Relaxed point defects in AuBe2AlTe4 (I-42m)

Each is one defect in a periodic cell, named by the atoms that it adds and removes. Nearby atoms may have rearranged, and its site needn't be the most stable one. Unless it was free, the lattice is the bulk crystal's, which may come from another functional.

One interstitial H atom (Al6Au6Be12HTe24, charge +1), relaxed in r2SCAN:
49
Lattice="2.9638 -8.8915 -5.9686 2.9638 8.8915 -5.9686 8.8915 -2.9638 5.9686" pbc="T T T"
Be 5.903 -2.969 -8.988
Te 7.367 -4.477 -7.672
Te 4.452 -1.441 -7.661
Te 10.372 -1.439 -7.668
Te 7.235 1.423 -7.673
Te 4.433 4.499 -7.651
Al 5.916 -5.902 -6.004
Au 8.869 -2.959 -6.016
Al 5.841 -0.025 -5.962
Te 7.416 4.421 -4.451
Te 4.46 -4.462 -4.36
Te 10.376 -4.469 -4.357
Te 13.278 -1.456 -4.359
Te 7.344 -1.443 -4.364
Te 4.433 1.457 -4.351
Te 4.485 7.34 -4.362
Te 7.335 -7.343 -4.336
Te 10.42 1.41 -4.282
Be 5.889 -8.886 -3.037
Be 2.895 -5.873 -3.05
Be 8.864 -5.899 -3.006
Be 11.82 -2.963 -3.017
Be 5.86 -2.913 -3.026
Be 2.916 0.037 -2.993
Be 8.812 -0.012 -2.973
Be 5.911 2.946 -3.036
Te 10.3 -7.415 -1.653
Te 7.427 -4.308 -1.674
Te 4.378 -1.474 -1.675
Te 10.307 -1.508 -1.68
Te 7.404 1.532 -1.666
Te 1.484 1.552 -1.662
Te 10.305 4.432 -1.66
H 6.864 -6.984 -1.003
Au 5.984 -6.045 -0.085
Al 2.956 -2.961 -0.072
Al 8.884 -8.918 -0.041
Au 11.831 -5.9 -0.025
Al 8.885 -2.906 0.019
Au 0.013 -0.003 -0.025
Au 5.889 0.022 -0.013
Au 11.816 0.014 -0.035
Al 8.859 2.973 -0.021
Te 10.315 -4.384 1.626
Te 7.42 -1.478 1.63
Te 10.303 1.529 1.615
Be 5.93 -2.959 2.937
Be 8.876 -5.863 2.988
Be 8.861 0.035 2.975

One interstitial H atom (Al6Au6Be12HTe24, charge -1), loosely relaxed in r2SCAN:
49
Lattice="2.9638 -8.8915 -5.9686 2.9638 8.8915 -5.9686 8.8915 -2.9638 5.9686" pbc="T T T"
Be 5.939 -2.997 -8.872
Be 8.97 -0.047 -8.869
Te 4.488 -1.401 -7.598
Te 7.484 1.407 -7.577
Te 4.46 4.546 -7.64
Te 7.211 -4.612 -7.497
Te 10.412 -1.515 -7.546
Au 8.76 -3.037 -5.995
Al 5.922 0.055 -5.956
Au 2.969 3.087 -5.972
Al 5.798 5.961 -5.977
Al 11.858 -0.015 -5.94
Al 5.607 -6.115 -5.653
H 4.499 -7.082 -4.645
Te 13.313 -1.478 -4.351
Te 10.387 -4.442 -4.288
Te 4.487 -4.232 -4.265
Te 7.374 -1.389 -4.308
Te 4.453 1.49 -4.331
Te 10.416 1.461 -4.326
Te 7.272 4.515 -4.326
Te 4.465 7.389 -4.251
Te 7.414 -7.356 -4.218
Be 3.668 -6.463 -3.674
Be 11.863 -2.928 -2.962
Be 2.943 0.047 -2.974
Be 8.89 0.048 -2.972
Be 8.831 5.916 -2.991
Be 8.892 -5.878 -2.923
Be 5.935 -2.831 -2.9
Be 5.842 3.013 -2.931
Be 11.834 2.97 -2.917
Te 1.433 1.481 -1.655
Te 10.226 4.358 -1.688
Te 10.324 -7.432 -1.602
Te 7.436 -4.34 -1.603
Te 10.34 -1.466 -1.623
Te 4.356 -1.438 -1.577
Te 7.414 1.551 -1.639
Au 11.772 5.745 -0.06
Au 11.77 -5.804 -0.024
Al 8.886 -2.897 0.029
Au 5.918 0.06 0.02
Al 8.841 2.969 0.046
Au 5.918 -5.845 0.059
Te 10.282 -4.354 1.682
Te 7.4 -1.495 1.664
Te 10.297 1.541 1.689
Be 8.858 0.004 3.008

One interstitial H atom (Al16Au16Be32HTe64, atomic moments summing to 0.6 μB), relaxed in r2SCAN:
129
Lattice="11.8554 11.8554 0 -11.8554 11.8554 0 0 11.8554 11.9373" pbc="T T T"
Al -2.94 2.975 0.019
Au -5.91 6.002 0.024
Au -0.007 5.973 0.009
Al -2.973 8.904 0.007
Al 2.953 8.871 0.02
Au -5.942 11.908 0.001
Au -0.036 11.875 0.031
Au 5.927 11.892 -0.001
Al 2.954 14.831 0.016
Te 1.499 4.401 1.636
Te -4.436 10.338 1.636
Te 1.497 10.325 1.644
Te 7.435 10.322 1.629
Te 4.392 13.365 1.65
Te 10.33 13.352 1.649
Te -4.408 16.279 1.59
Te 1.492 16.264 1.642
Te 7.431 16.257 1.64
Te -1.533 19.291 1.623
Te 1.477 22.161 1.584
Te -1.541 7.446 1.654
Te 4.407 7.427 1.651
Te -7.473 13.375 1.657
Te -1.546 13.378 1.658
Te 4.377 19.3 1.653
Be 2.935 23.647 2.94
Be 2.951 5.919 2.976
Be -0.01 8.876 2.992
Be -2.974 11.835 2.991
Be 2.958 11.833 2.985
Be -5.89 14.82 2.951
Be -0.002 14.801 2.989
Be 5.928 14.798 2.984
Be 11.835 14.807 2.971
Be -2.962 17.764 2.961
Be 2.954 17.761 2.985
Be 8.876 17.772 2.986
Be -5.92 20.724 2.983
Be -0.002 20.714 2.961
Be 5.927 20.721 2.982
Be -2.969 23.681 2.982
Te 1.462 7.37 4.327
Te -1.445 10.398 4.326
Te 4.502 10.403 4.315
Te -4.456 13.325 4.31
Te 1.456 13.292 4.33
Te 7.387 13.288 4.327
Te -1.436 16.341 4.312
Te 4.493 16.331 4.315
Te 10.413 16.329 4.31
Te -7.329 16.377 4.297
Te -4.457 19.217 4.323
Te 1.448 19.22 4.326
Te 7.39 19.231 4.338
Te -1.433 22.241 4.309
Te 4.463 22.24 4.281
Te 1.399 25.105 4.295
H -7.459 13.359 5.123
Al -6.159 12.081 5.87
Au -8.596 14.519 5.86
Au 2.966 8.933 5.968
Al -0.011 11.861 5.963
Al 5.925 11.863 5.968
Au -2.962 14.871 5.973
Au 2.96 14.859 5.968
Au 8.886 14.856 5.968
Al -11.815 17.742 5.95
Al -5.904 17.798 5.978
Al -0.006 17.791 5.964
Al 5.922 17.794 5.96
Au -2.968 20.784 5.975
Au 2.954 20.782 5.968
Au 8.859 20.816 6.032
Al -0.019 23.685 5.978
Te 7.261 22.355 7.522
Te 1.566 28.054 7.47
Te 1.427 10.405 7.611
Te -1.469 13.295 7.6
Te 4.462 13.291 7.605
Te -4.497 16.33 7.64
Te 1.426 16.334 7.613
Te 7.351 16.331 7.611
Te -7.383 19.222 7.597
Te -1.462 19.221 7.606
Te 4.463 19.227 7.597
Te 10.419 19.192 7.573
Te -4.5 22.261 7.617
Te 1.431 22.255 7.636
Te -1.464 25.141 7.598
Te 4.499 25.119 7.922
Be -0.007 14.797 8.946
Be -8.878 17.72 8.9
Be 2.967 17.763 8.946
Be 5.937 20.771 8.894
Be 8.846 23.677 8.898
Be 0.036 26.647 8.898
Be -5.935 26.655 8.948
Be -2.953 29.615 8.929
Be -0.005 32.568 8.927
Be -2.957 17.766 8.96
Be -5.933 20.731 8.953
Be -0.008 20.72 8.958
Be -8.895 23.688 8.952
Be -2.967 23.69 8.955
Be 2.905 23.649 9.078
Be 5.965 26.713 9.082
Te 7.466 19.32 10.236
Te 1.537 31.115 10.236
Te 1.526 13.368 10.283
Te -1.5 16.257 10.301
Te 4.419 16.259 10.297
Te -4.393 19.305 10.285
Te 1.53 19.288 10.287
Te -7.435 22.182 10.299
Te -1.513 22.182 10.3
Te 4.42 22.152 10.335
Te 10.323 22.175 10.25
Te -4.397 25.225 10.284
Te 1.492 25.232 10.331
Te 7.492 25.226 10.323
Te -1.475 28.106 10.252
Te 4.414 28.151 10.346
Au -0.04 11.874 11.892
Al 2.96 14.823 11.932
Au 5.943 17.856 11.895
Al 8.887 20.751 11.913
Al -2.94 26.684 11.908
Au 0.004 29.671 11.92
Al 2.954 32.576 11.905
